Relaxed structures: Ag2HgSiSe4

Films of Ag2HgSiSe4 with (100) faces were cut to different thicknesses. Each has the bulk's composition, and bare surfaces. Indices refer to the conventional cell of the ordered crystal (I-42m). The in-plane lattice was held at the bulk's, and all atoms relaxed.

Ag2HgSiSe4 (I-42m), relaxed in HSE06:
{"group": "I-42m", "cell": {"a": 5.849, "c": 12.174}, "sites": [["Ag", "4d", 0, 0.5, 0.25], ["Hg", "2a", 0, 0, 0], ["Se", "8i", 0.2198, 0.2198, 0.6145], ["Si", "2b", 0, 0, 0.5]]}

The (100) surface of Ag2HgSiSe4 (I-42m), 5.8 Å film, relaxed in HSE06:
16
Lattice="5.8487 0 0 0 12.1731 0 0 0 18.5034" pbc="T T F"
Se 1.73 1.325 6.394
Se 4.119 10.848 6.394
Si 2.924 0 7.676
Ag 0.021 2.34 7.9
Ag 5.827 9.833 7.9
Hg 2.924 6.087 8.699
Se 0.974 4.63 9.178
Se 4.874 7.543 9.178
Se 3.899 1.457 9.326
Se 1.95 10.716 9.326
Hg 0 0 9.804
Ag 2.946 3.746 10.603
Ag 2.903 8.427 10.603
Si 0 6.087 10.828
Se 4.654 4.761 12.11
Se 1.194 7.412 12.11

The (100) surface of Ag2HgSiSe4 (I-42m), 5.8 Å film, relaxed in PBEsol:
16
Lattice="5.8363 0 0 0 11.7959 0 0 0 18.5034" pbc="T T F"
Se 1.718 1.322 6.435
Se 4.118 10.474 6.435
Si 2.918 0 7.737
Ag 0.016 2.182 7.985
Ag 5.821 9.614 7.985
Hg 2.918 5.898 8.601
Se 0.954 4.431 9.113
Se 4.882 7.365 9.113
Se 3.872 1.467 9.39
Se 1.964 10.329 9.39
Hg 0 0 9.902
Ag 2.934 3.716 10.518
Ag 2.903 8.08 10.518
Si 0 5.898 10.766
Se 4.636 4.576 12.069
Se 1.2 7.219 12.069

The (100) surface of Ag2HgSiSe4 (I-42m), 5.8 Å film, relaxed in r2SCAN:
16
Lattice="5.8621 0 0 0 12.0453 0 0 0 18.5034" pbc="T T F"
Se 1.737 1.328 6.434
Se 4.125 10.717 6.434
Si 2.931 0 7.721
Ag 0.014 2.249 7.968
Ag 5.848 9.796 7.968
Hg 2.931 6.023 8.619
Se 0.959 4.562 9.118
Se 4.903 7.483 9.118
Se 3.89 1.461 9.385
Se 1.972 10.585 9.385
Hg 0 0 9.884
Ag 2.945 3.773 10.535
Ag 2.917 8.272 10.535
Si 0 6.023 10.782
Se 4.668 4.695 12.069
Se 1.194 7.351 12.069

The (100) surface of Ag2HgSiSe4 (I-42m), 8.8 Å film, relaxed in HSE06:
24
Lattice="5.8487 0 0 0 12.1731 0 0 0 21.4216" pbc="T T F"
Se 2.123 1.589 6.168
Se 3.725 10.584 6.168
Ag 0.084 1.849 7.446
Ag 5.765 10.324 7.446
Si 2.924 0 7.512
Hg 2.924 6.087 8.883
Se 4.169 1.311 9.07
Se 1.68 10.862 9.07
Se 1.057 4.557 9.325
Se 4.792 7.616 9.325
Hg 0 0 10.711
Ag 2.924 2.967 10.711
Si 0 6.087 10.711
Ag 2.924 9.206 10.711
Se 4.792 4.557 12.097
Se 1.057 7.616 12.097
Se 1.68 1.311 12.351
Se 4.169 10.862 12.351
Hg 2.924 6.087 12.539
Si 2.924 0 13.91
Ag 5.765 1.849 13.976
Ag 0.084 10.324 13.976
Se 3.725 1.589 15.253
Se 2.123 10.584 15.253

The (100) surface of Ag2HgSiSe4 (I-42m), 8.8 Å film, relaxed in PBEsol:
24
Lattice="5.8363 0 0 0 11.7959 0 0 0 21.4216" pbc="T T F"
Se 2.026 1.549 6.275
Se 3.811 10.247 6.275
Si 2.918 0 7.612
Ag 0.185 1.855 7.784
Ag 5.651 9.941 7.784
Hg 2.918 5.898 8.941
Se 4.101 1.361 9.19
Se 1.735 10.435 9.19
Se 1.027 4.332 9.263
Se 4.809 7.464 9.263
Hg 0 0 10.711
Ag 2.918 3.17 10.711
Si 0 5.898 10.711
Ag 2.918 8.626 10.711
Se 1.735 1.361 12.232
Se 4.809 4.332 12.159
Se 1.027 7.464 12.159
Se 4.101 10.435 12.232
Hg 2.918 5.898 12.48
Ag 5.651 1.855 13.637
Ag 0.185 9.941 13.637
Si 2.918 0 13.81
Se 3.811 1.549 15.146
Se 2.026 10.247 15.146

The (100) surface of Ag2HgSiSe4 (I-42m), 8.8 Å film, relaxed in r2SCAN:
24
Lattice="5.8621 0 0 0 12.0453 0 0 0 21.4216" pbc="T T F"
Se 2.077 1.567 6.194
Se 3.785 10.478 6.194
Si 2.931 0 7.528
Ag 0.14 1.84 7.613
Ag 5.722 10.205 7.613
Hg 2.931 6.023 8.895
Se 4.137 1.335 9.114
Se 1.725 10.71 9.114
Se 1.043 4.481 9.295
Se 4.819 7.565 9.295
Hg 0 0 10.711
Ag 2.931 3.078 10.711
Si 0 6.023 10.711
Ag 2.931 8.968 10.711
Se 4.819 4.481 12.126
Se 1.043 7.565 12.126
Se 1.725 1.335 12.308
Se 4.137 10.71 12.308
Hg 2.931 6.023 12.526
Ag 5.722 1.84 13.809
Ag 0.14 10.205 13.809
Si 2.931 0 13.893
Se 3.785 1.567 15.228
Se 2.077 10.478 15.228

The (100) surface of Ag2HgSiSe4 (I-42m), 11.7 Å film, relaxed in HSE06:
32
Lattice="5.8487 0 0 0 12.1731 0 0 0 24.3397" pbc="T T F"
Se 2.08 1.574 6.16
Se 3.769 10.599 6.16
Si 2.924 0 7.477
Ag 0.067 1.92 7.472
Ag 5.781 10.253 7.472
Hg 2.924 6.087 9.032
Se 4.108 1.35 9.057
Se 1.741 10.823 9.057
Se 0.991 4.588 9.329
Se 4.858 7.585 9.329
Hg 0 0 10.472
Ag 2.803 3.052 10.632
Ag 3.046 9.121 10.632
Si 0 6.087 10.812
Se 4.469 4.714 11.992
Se 1.379 7.459 11.992
Se 1.545 1.373 12.348
Se 4.304 10.801 12.348
Si 2.924 0 13.528
Ag 5.727 3.034 13.708
Ag 0.121 9.139 13.708
Hg 2.924 6.087 13.867
Se 3.915 1.499 15.011
Se 1.933 10.674 15.011
Hg 0 0 15.308
Se 1.184 4.737 15.283
Se 4.665 7.436 15.283
Ag 2.992 4.167 16.868
Si 0 6.087 16.863
Ag 2.857 8.006 16.868
Se 5.004 4.513 18.179
Se 0.844 7.66 18.179

The (100) surface of Ag2HgSiSe4 (I-42m), 11.7 Å film, relaxed in PBEsol:
32
Lattice="5.8363 0 0 0 11.7959 0 0 0 24.3397" pbc="T T F"
Se 2.007 1.558 6.257
Se 3.829 10.238 6.257
Si 2.918 0 7.553
Ag 0.178 1.906 7.783
Ag 5.659 9.89 7.783
Hg 2.918 5.898 9.078
Se 4.063 1.372 9.151
Se 1.773 10.424 9.151
Se 0.966 4.38 9.293
Se 4.87 7.416 9.293
Hg 0 0 10.501
Ag 2.795 3.096 10.653
Ag 3.041 8.7 10.653
Si 0 5.898 10.807
Se 4.483 4.51 12.036
Se 1.353 7.285 12.036
Se 1.565 1.387 12.304
Se 4.271 10.408 12.304
Si 2.918 0 13.533
Ag 5.713 2.802 13.686
Ag 0.123 8.994 13.686
Hg 2.918 5.898 13.839
Se 3.884 1.518 15.047
Se 1.952 10.278 15.047
Se 1.145 4.526 15.188
Se 4.691 7.27 15.188
Hg 0 0 15.262
Ag 3.096 3.992 16.557
Ag 2.741 7.804 16.557
Si 0 5.898 16.787
Se 4.925 4.34 18.082
Se 0.911 7.456 18.082

The (100) surface of Ag2HgSiSe4 (I-42m), 11.7 Å film, relaxed in r2SCAN:
32
Lattice="5.8621 0 0 0 12.0453 0 0 0 24.3397" pbc="T T F"
Se 2.031 1.552 6.189
Se 3.832 10.493 6.189
Si 2.931 0 7.491
Ag 0.122 1.921 7.64
Ag 5.74 10.125 7.64
Hg 2.931 6.023 9.005
Se 4.075 1.372 9.096
Se 1.787 10.674 9.096
Se 0.983 4.515 9.289
Se 4.879 7.531 9.289
Hg 0 0 10.443
Ag 2.767 3.07 10.665
Ag 3.095 8.976 10.665
Si 0 6.023 10.787
Se 4.482 4.658 11.98
Se 1.381 7.387 11.98
Se 1.551 1.364 12.36
Se 4.312 10.681 12.36
Si 2.931 0 13.553
Ag 5.698 2.953 13.675
Ag 0.164 9.092 13.675
Hg 2.931 6.023 13.897
Se 3.914 1.508 15.05
Se 1.948 10.537 15.05
Se 1.144 4.651 15.243
Se 4.718 7.394 15.243
Hg 0 0 15.334
Ag 3.053 4.102 16.699
Ag 2.809 7.943 16.699
Si 0 6.023 16.849
Se 4.962 4.471 18.151
Se 0.901 7.575 18.151

The (100) surface of Ag2HgSiSe4 (I-42m), 14.6 Å film, relaxed in HSE06:
40
Lattice="5.8487 0 0 0 12.1731 0 0 0 27.2578" pbc="T T F"
Se 2.148 1.615 6.171
Se 3.701 10.558 6.171
Ag 0.094 1.871 7.436
Ag 5.754 10.302 7.436
Si 2.924 0 7.489
Hg 2.924 6.087 9.018
Se 4.174 1.3 9.055
Se 1.675 10.873 9.055
Se 0.998 4.581 9.316
Se 4.851 7.592 9.316
Ag 2.833 3 10.547
Ag 3.016 9.173 10.547
Hg 0 0 10.655
Si 0 6.087 10.78
Se 4.503 4.68 11.974
Se 1.346 7.493 11.974
Se 1.648 1.4 12.338
Se 4.2 10.773 12.338
Si 2.924 0 13.629
Ag 0 3.006 13.629
Hg 2.924 6.087 13.629
Ag 0 9.167 13.629
Se 4.2 1.4 14.92
Se 1.648 10.773 14.92
Se 1.346 4.68 15.284
Se 4.503 7.493 15.284
Si 0 6.087 16.477
Hg 0 0 16.602
Ag 3.016 3 16.711
Ag 2.833 9.173 16.711
Se 4.851 4.581 17.942
Se 0.998 7.592 17.942
Se 1.675 1.3 18.203
Hg 2.924 6.087 18.24
Se 4.174 10.873 18.203
Si 2.924 0 19.769
Ag 5.754 1.871 19.821
Ag 0.094 10.302 19.821
Se 3.701 1.615 21.087
Se 2.148 10.558 21.087

The (100) surface of Ag2HgSiSe4 (I-42m), 14.6 Å film, relaxed in PBEsol:
40
Lattice="5.8363 0 0 0 11.7959 0 0 0 27.2578" pbc="T T F"
Se 2.087 1.602 6.291
Se 3.749 10.194 6.291
Si 2.918 0 7.596
Ag 0.203 1.855 7.762
Ag 5.633 9.941 7.762
Hg 2.918 5.898 9.069
Se 4.137 1.316 9.183
Se 1.699 10.48 9.183
Se 0.972 4.365 9.263
Se 4.864 7.431 9.263
Ag 2.826 3.068 10.577
Ag 3.01 8.728 10.577
Hg 0 0 10.74
Si 0 5.898 10.756
Se 4.508 4.491 12.007
Se 1.328 7.305 12.007
Se 1.667 1.429 12.323
Se 4.169 10.367 12.323
Si 2.918 0 13.629
Ag 0 2.892 13.629
Hg 2.918 5.898 13.629
Ag 0 8.904 13.629
Se 4.169 1.429 14.935
Se 1.667 10.367 14.935
Se 1.328 4.491 15.251
Se 4.508 7.305 15.251
Hg 0 0 16.518
Si 0 5.898 16.502
Ag 3.01 3.068 16.681
Ag 2.826 8.728 16.681
Se 4.864 4.365 17.995
Se 0.972 7.431 17.995
Se 1.699 1.316 18.075
Se 4.137 10.48 18.075
Hg 2.918 5.898 18.189
Ag 5.633 1.855 19.495
Ag 0.203 9.941 19.495
Si 2.918 0 19.662
Se 3.749 1.602 20.967
Se 2.087 10.194 20.967

The (100) surface of Ag2HgSiSe4 (I-42m), 14.6 Å film, relaxed in r2SCAN:
40
Lattice="5.8621 0 0 0 12.0453 0 0 0 27.2578" pbc="T T F"
Se 2.12 1.606 6.198
Se 3.743 10.439 6.198
Si 2.931 0 7.504
Ag 0.155 1.858 7.592
Ag 5.707 10.187 7.592
Hg 2.931 6.023 8.996
Se 4.158 1.308 9.096
Se 1.705 10.737 9.096
Se 0.988 4.508 9.271
Se 4.875 7.538 9.271
Ag 2.819 3.031 10.55
Ag 3.043 9.014 10.55
Hg 0 0 10.679
Si 0 6.023 10.752
Se 4.521 4.618 11.964
Se 1.341 7.427 11.964
Se 1.662 1.414 12.341
Se 4.2 10.631 12.341
Si 2.931 0 13.629
Ag 0 2.984 13.629
Hg 2.931 6.023 13.629
Ag 0 9.061 13.629
Se 4.2 1.414 14.916
Se 1.662 10.631 14.916
Se 1.341 4.618 15.294
Se 4.521 7.427 15.294
Si 0 6.023 16.505
Hg 0 0 16.578
Ag 3.043 3.031 16.708
Ag 2.819 9.014 16.708
Se 4.875 4.508 17.987
Se 0.988 7.538 17.987
Se 1.705 1.308 18.162
Se 4.158 10.737 18.162
Hg 2.931 6.023 18.262
Ag 5.707 1.858 19.666
Ag 0.155 10.187 19.666
Si 2.931 0 19.754
Se 3.743 1.606 21.06
Se 2.12 10.439 21.06
